Relaxed structures from a DFT study of SiH2F2 adsorbed on Mo/Si-terminated tetragonal MoSi2(110)

They can include metastable forms and reference structures, such as a clean host or a free molecule. Learned potentials proposed many of the starting structures, and made any amorphous part.

A slab (F2H2Mo28Si57), relaxed in rev-vdW-DF2 with the first 42 atoms held:
89
Lattice="12.0174 0 0 -6.0044 10.4182 0 0 0 22.5" pbc="T T F"
Si 10.746 0.245 6
Mo 8.155 0.744 6
Si 5.564 1.243 6
Si 3.021 1.733 6
Mo 0.43 2.232 6
Si 9.857 2.732 6
Si 7.314 3.222 6
Mo 4.723 3.721 6
Si 2.132 4.22 6
Si -0.411 4.71 6
Mo -3.002 5.209 6
Si 6.424 5.708 6
Si 3.881 6.198 6
Mo 1.29 6.697 6
Si -1.301 7.197 6
Si -3.844 7.686 6
Mo 5.583 8.186 6
Si 2.992 8.685 6
Si 0.449 9.175 6
Mo -2.142 9.674 6
Si -4.733 10.173 6
Mo 0 0 8.274
Si 9.426 0.499 8.274
Si 6.884 0.989 8.274
Mo 4.293 1.488 8.274
Si 1.702 1.988 8.274
Si -0.841 2.477 8.274
Mo 8.585 2.977 8.274
Si 5.994 3.476 8.274
Si 3.451 3.966 8.274
Mo 0.86 4.465 8.274
Si -1.731 4.964 8.274
Si 7.744 5.454 8.274
Mo 5.153 5.953 8.274
Si 2.562 6.452 8.274
Si 0.019 6.942 8.274
Mo -2.572 7.441 8.274
Si 6.854 7.941 8.274
Si 4.312 8.431 8.274
Mo 1.721 8.93 8.274
Si -0.871 9.429 8.274
Si -3.413 9.919 8.274
Mo 8.151 0.711 10.546
Mo 0.435 2.269 10.546
Mo 4.729 3.717 10.512
Mo 9.013 5.206 10.514
Si 3.924 6.192 10.507
Mo 1.291 6.698 10.538
Si -1.342 7.205 10.507
Mo 5.586 8.192 10.514
Mo -2.147 9.68 10.512
Si 10.747 0.255 10.585
Si 5.566 1.24 10.581
Si 3.02 1.739 10.581
Si 9.856 2.725 10.584
Si 7.319 3.207 10.573
Si 2.151 4.219 10.577
Si -0.429 4.714 10.58
Si 6.445 5.701 10.56
Si -3.863 7.697 10.561
Si 3.01 8.683 10.579
Si 0.431 9.178 10.577
Si -4.737 10.191 10.573
Si 2.707 6.425 12.635
Si -0.124 6.971 12.635
Mo 0.006 0.034 12.732
Mo 4.294 1.491 12.732
Mo 8.581 2.947 12.732
Mo 5.189 5.95 12.693
Mo -2.607 7.45 12.694
Si 5.989 3.477 12.818
Mo 0.885 4.593 12.809
Si 7.778 5.44 12.832
Si 6.821 7.959 12.831
Mo 1.698 8.803 12.81
Si -3.406 9.923 12.818
Si 9.378 0.472 12.876
Si 6.916 0.938 12.872
Si 1.673 2.041 12.87
Si -0.791 2.509 12.874
Si 3.514 3.954 12.857
Si -1.794 4.961 12.863
Si 4.376 8.439 12.862
Si -0.93 9.444 12.857
H 0.926 4.893 14.605
Si 1.291 6.689 14.637
H 1.655 8.481 14.603
F 2.527 6.446 15.656
F 0.052 6.939 15.651

A slab (F2H2Mo28Si57), relaxed in rev-vdW-DF2 with the first 42 atoms held:
89
Lattice="12.0174 0 0 -6.0044 10.4182 0 0 0 22.5" pbc="T T F"
Si 10.746 0.245 6
Mo 8.155 0.744 6
Si 5.564 1.243 6
Si 3.021 1.733 6
Mo 0.43 2.232 6
Si 9.857 2.732 6
Si 7.314 3.222 6
Mo 4.723 3.721 6
Si 2.132 4.22 6
Si -0.411 4.71 6
Mo -3.002 5.209 6
Si 6.424 5.708 6
Si 3.881 6.198 6
Mo 1.29 6.697 6
Si -1.301 7.197 6
Si -3.844 7.686 6
Mo 5.583 8.186 6
Si 2.992 8.685 6
Si 0.449 9.175 6
Mo -2.142 9.674 6
Si -4.733 10.173 6
Mo 0 0 8.274
Si 9.426 0.499 8.274
Si 6.884 0.989 8.274
Mo 4.293 1.488 8.274
Si 1.702 1.988 8.274
Si -0.841 2.477 8.274
Mo 8.585 2.977 8.274
Si 5.994 3.476 8.274
Si 3.451 3.966 8.274
Mo 0.86 4.465 8.274
Si -1.731 4.964 8.274
Si 7.744 5.454 8.274
Mo 5.153 5.953 8.274
Si 2.562 6.452 8.274
Si 0.019 6.942 8.274
Mo -2.572 7.441 8.274
Si 6.854 7.941 8.274
Si 4.312 8.431 8.274
Mo 1.721 8.93 8.274
Si -0.871 9.429 8.274
Si -3.413 9.919 8.274
Mo 8.154 0.759 10.533
Mo 0.433 2.233 10.52
Mo 4.719 3.721 10.519
Mo 9.014 5.195 10.536
Mo 1.291 6.699 10.514
Mo 5.582 8.185 10.512
Mo -2.143 9.673 10.515
Si 10.747 0.246 10.562
Si 5.561 1.242 10.577
Si 3.019 1.731 10.569
Si 9.874 2.733 10.556
Si 7.303 3.217 10.557
Si 2.133 4.222 10.568
Si -0.41 4.712 10.575
Si 6.424 5.706 10.567
Si 3.882 6.2 10.568
Si -1.3 7.197 10.57
Si -3.843 7.685 10.568
Si 2.993 8.686 10.568
Si 0.447 9.175 10.569
Si -4.734 10.172 10.57
Mo 4.283 1.481 12.722
Mo 0.868 4.478 12.72
Mo 5.161 5.952 12.721
Mo -2.575 7.434 12.722
Mo 1.724 8.937 12.718
Mo 6.005 10.416 12.719
Si 9.409 0.484 12.815
Si 1.673 2.001 12.835
Si -0.81 2.474 12.845
Mo 8.583 2.965 12.794
Si 5.952 3.478 12.829
Si 3.472 3.955 12.83
Si -1.734 4.992 12.845
Si 7.764 5.469 12.827
Si 2.545 6.46 12.815
Si 0.054 6.94 12.827
Si 6.829 7.955 12.815
Si 4.337 8.419 12.819
Si -0.906 9.434 12.828
Si -3.393 9.912 12.821
Si 6.893 0.961 12.855
H 8.192 3.623 14.382
Si 8.964 2.191 15.203
H 9.719 0.896 15.401
F 7.602 1.938 16.045
F 9.844 3.222 16.093

A slab (F2H2Mo28Si57), relaxed in rev-vdW-DF2 with the first 42 atoms held:
89
Lattice="12.0174 0 0 -6.0044 10.4182 0 0 0 22.5" pbc="T T F"
Si 10.746 0.245 6
Mo 8.155 0.744 6
Si 5.564 1.243 6
Si 3.021 1.733 6
Mo 0.43 2.232 6
Si 9.857 2.732 6
Si 7.314 3.222 6
Mo 4.723 3.721 6
Si 2.132 4.22 6
Si -0.411 4.71 6
Mo -3.002 5.209 6
Si 6.424 5.708 6
Si 3.881 6.198 6
Mo 1.29 6.697 6
Si -1.301 7.197 6
Si -3.844 7.686 6
Mo 5.583 8.186 6
Si 2.992 8.685 6
Si 0.449 9.175 6
Mo -2.142 9.674 6
Si -4.733 10.173 6
Mo 0 0 8.274
Si 9.426 0.499 8.274
Si 6.884 0.989 8.274
Mo 4.293 1.488 8.274
Si 1.702 1.988 8.274
Si -0.841 2.477 8.274
Mo 8.585 2.977 8.274
Si 5.994 3.476 8.274
Si 3.451 3.966 8.274
Mo 0.86 4.465 8.274
Si -1.731 4.964 8.274
Si 7.744 5.454 8.274
Mo 5.153 5.953 8.274
Si 2.562 6.452 8.274
Si 0.019 6.942 8.274
Mo -2.572 7.441 8.274
Si 6.854 7.941 8.274
Si 4.312 8.431 8.274
Mo 1.721 8.93 8.274
Si -0.871 9.429 8.274
Si -3.413 9.919 8.274
Mo 8.148 0.723 10.546
Mo 0.429 2.232 10.515
Mo 4.723 3.72 10.514
Mo -3 5.211 10.516
Mo 1.294 6.719 10.545
Mo 5.588 8.184 10.517
Si 3.003 8.683 10.55
Si 0.432 9.178 10.536
Mo -2.147 9.675 10.513
Si 10.748 0.245 10.571
Si 5.563 1.244 10.576
Si 3.02 1.735 10.565
Si 9.856 2.733 10.569
Si 7.315 3.221 10.569
Si 2.132 4.219 10.569
Si -0.409 4.711 10.57
Si 6.427 5.705 10.569
Si 3.886 6.197 10.572
Si -1.3 7.196 10.574
Si -3.843 7.685 10.566
Si -4.732 10.175 10.569
Mo 4.29 1.483 12.719
Mo 8.587 2.984 12.72
Mo 0.864 4.459 12.721
Mo 5.156 5.953 12.722
Mo -2.564 7.448 12.716
Mo 6.009 10.416 12.719
Si 9.424 0.531 12.836
Si 1.68 1.979 12.816
Si -0.809 2.478 12.824
Si 5.972 3.477 12.819
Si 3.478 3.956 12.819
Si -1.756 4.968 12.824
Si 7.774 5.462 12.824
Si 2.552 6.425 12.836
Si 6.843 7.945 12.824
Si 4.347 8.424 12.822
Mo 1.738 8.925 12.814
Si -0.901 9.436 12.813
Si -3.401 9.912 12.825
Si 6.911 0.995 12.865
Si 0.045 6.926 12.859
H 2.475 8.767 14.41
Si 0.926 9.092 15.235
H -0.548 9.407 15.356
F 1.07 7.74 16.113
F 1.612 10.256 16.126

A slab (F2H2Mo28Si57), relaxed in rev-vdW-DF2 with the first 42 atoms held:
89
Lattice="12.0174 0 0 -6.0044 10.4182 0 0 0 22.5" pbc="T T F"
Si 10.746 0.245 6
Mo 8.155 0.744 6
Si 5.564 1.243 6
Si 3.021 1.733 6
Mo 0.43 2.232 6
Si 9.857 2.732 6
Si 7.314 3.222 6
Mo 4.723 3.721 6
Si 2.132 4.22 6
Si -0.411 4.71 6
Mo -3.002 5.209 6
Si 6.424 5.708 6
Si 3.881 6.198 6
Mo 1.29 6.697 6
Si -1.301 7.197 6
Si -3.844 7.686 6
Mo 5.583 8.186 6
Si 2.992 8.685 6
Si 0.449 9.175 6
Mo -2.142 9.674 6
Si -4.733 10.173 6
Mo 0 0 8.274
Si 9.426 0.499 8.274
Si 6.884 0.989 8.274
Mo 4.293 1.488 8.274
Si 1.702 1.988 8.274
Si -0.841 2.477 8.274
Mo 8.585 2.977 8.274
Si 5.994 3.476 8.274
Si 3.451 3.966 8.274
Mo 0.86 4.465 8.274
Si -1.731 4.964 8.274
Si 7.744 5.454 8.274
Mo 5.153 5.953 8.274
Si 2.562 6.452 8.274
Si 0.019 6.942 8.274
Mo -2.572 7.441 8.274
Si 6.854 7.941 8.274
Si 4.312 8.431 8.274
Mo 1.721 8.93 8.274
Si -0.871 9.429 8.274
Si -3.413 9.919 8.274
Mo 8.16 0.748 10.516
Mo 0.425 2.238 10.517
Mo 4.718 3.692 10.549
Mo -3 5.227 10.526
Mo 1.291 6.699 10.517
Mo 5.586 8.184 10.521
Si 0.481 9.172 10.52
Mo -2.14 9.682 10.523
Si -4.765 10.181 10.521
Si 10.733 0.25 10.568
Si 5.576 1.235 10.572
Si 3.007 1.73 10.572
Si 9.856 2.744 10.568
Si 7.315 3.226 10.575
Si 2.132 4.218 10.577
Si -0.412 4.716 10.57
Si 6.422 5.703 10.575
Si 3.884 6.188 10.578
Si -1.3 7.196 10.583
Si -3.845 7.683 10.584
Si 3.008 8.679 10.564
Mo 12.001 0.011 12.709
Mo 8.588 3 12.721
Mo 0.862 4.475 12.726
Mo 5.148 5.92 12.733
Mo 1.745 8.938 12.701
Si -0.749 9.412 12.675
Si -3.528 9.947 12.665
Si 9.388 0.516 12.844
Mo 4.27 1.359 12.823
Si -0.827 2.483 12.829
Si -1.753 4.991 12.834
Si 7.779 5.466 12.837
Si 2.535 6.466 12.837
Si 0.058 6.936 12.841
Mo -2.562 7.491 12.761
Si 4.357 8.416 12.841
Si 6.951 0.992 12.86
Si 1.64 2.009 12.859
Si 5.966 3.47 12.858
Si 3.474 3.954 12.861
Si 6.809 7.925 12.851
H 4.37 1.784 14.552
Si 3.99 0.049 15.015
F -2.335 8.768 14.967
H 2.882 0.433 15.932
F -0.664 10.383 15.906

A slab (F2H2Mo28Si57), relaxed in rev-vdW-DF2 with the first 42 atoms held:
89
Lattice="12.0174 0 0 -6.0044 10.4182 0 0 0 22.5" pbc="T T F"
Si 10.746 0.245 6
Mo 8.155 0.744 6
Si 5.564 1.243 6
Si 3.021 1.733 6
Mo 0.43 2.232 6
Si 9.857 2.732 6
Si 7.314 3.222 6
Mo 4.723 3.721 6
Si 2.132 4.22 6
Si -0.411 4.71 6
Mo -3.002 5.209 6
Si 6.424 5.708 6
Si 3.881 6.198 6
Mo 1.29 6.697 6
Si -1.301 7.197 6
Si -3.844 7.686 6
Mo 5.583 8.186 6
Si 2.992 8.685 6
Si 0.449 9.175 6
Mo -2.142 9.674 6
Si -4.733 10.173 6
Mo 0 0 8.274
Si 9.426 0.499 8.274
Si 6.884 0.989 8.274
Mo 4.293 1.488 8.274
Si 1.702 1.988 8.274
Si -0.841 2.477 8.274
Mo 8.585 2.977 8.274
Si 5.994 3.476 8.274
Si 3.451 3.966 8.274
Mo 0.86 4.465 8.274
Si -1.731 4.964 8.274
Si 7.744 5.454 8.274
Mo 5.153 5.953 8.274
Si 2.562 6.452 8.274
Si 0.019 6.942 8.274
Mo -2.572 7.441 8.274
Si 6.854 7.941 8.274
Si 4.312 8.431 8.274
Mo 1.721 8.93 8.274
Si -0.871 9.429 8.274
Si -3.413 9.919 8.274
Mo 8.153 0.742 10.515
Mo 0.43 2.233 10.513
Mo 4.724 3.722 10.514
Mo -2.995 5.231 10.548
Mo 1.296 6.696 10.512
Si -1.285 7.194 10.534
Mo 5.576 8.187 10.515
Mo -2.146 9.652 10.545
Si 10.743 0.247 10.569
Si 5.563 1.243 10.569
Si 3.021 1.735 10.569
Si 9.856 2.732 10.569
Si 7.315 3.219 10.569
Si 2.133 4.219 10.565
Si -0.41 4.709 10.575
Si 6.422 5.708 10.57
Si 3.879 6.197 10.569
Si -3.855 7.688 10.551
Si 2.991 8.686 10.566
Si 0.449 9.176 10.574
Si -4.737 10.174 10.569
Mo 4.293 1.497 12.721
Mo 8.585 2.966 12.72
Mo 0.861 4.471 12.717
Mo 5.159 5.957 12.717
Mo 1.711 8.924 12.715
Mo -6.004 10.416 12.72
Si 9.398 0.49 12.824
Si 6.91 0.985 12.822
Si 1.674 1.999 12.82
Si -0.818 2.472 12.819
Si 5.965 3.476 12.824
Si 3.473 3.977 12.816
Si 7.746 5.414 12.838
Si 2.544 6.461 12.831
Si 0.045 6.937 12.814
Mo -2.591 7.447 12.831
Si 6.818 7.948 12.818
Si 4.321 8.425 12.825
Si -3.399 9.955 12.836
Si -1.758 4.96 12.864
Si -0.898 9.442 12.859
H -3.45 7.659 14.349
Si -1.913 7.272 15.29
F -0.31 6.969 15.513
H -2.548 6.217 16.132
F -2.08 8.659 16.113
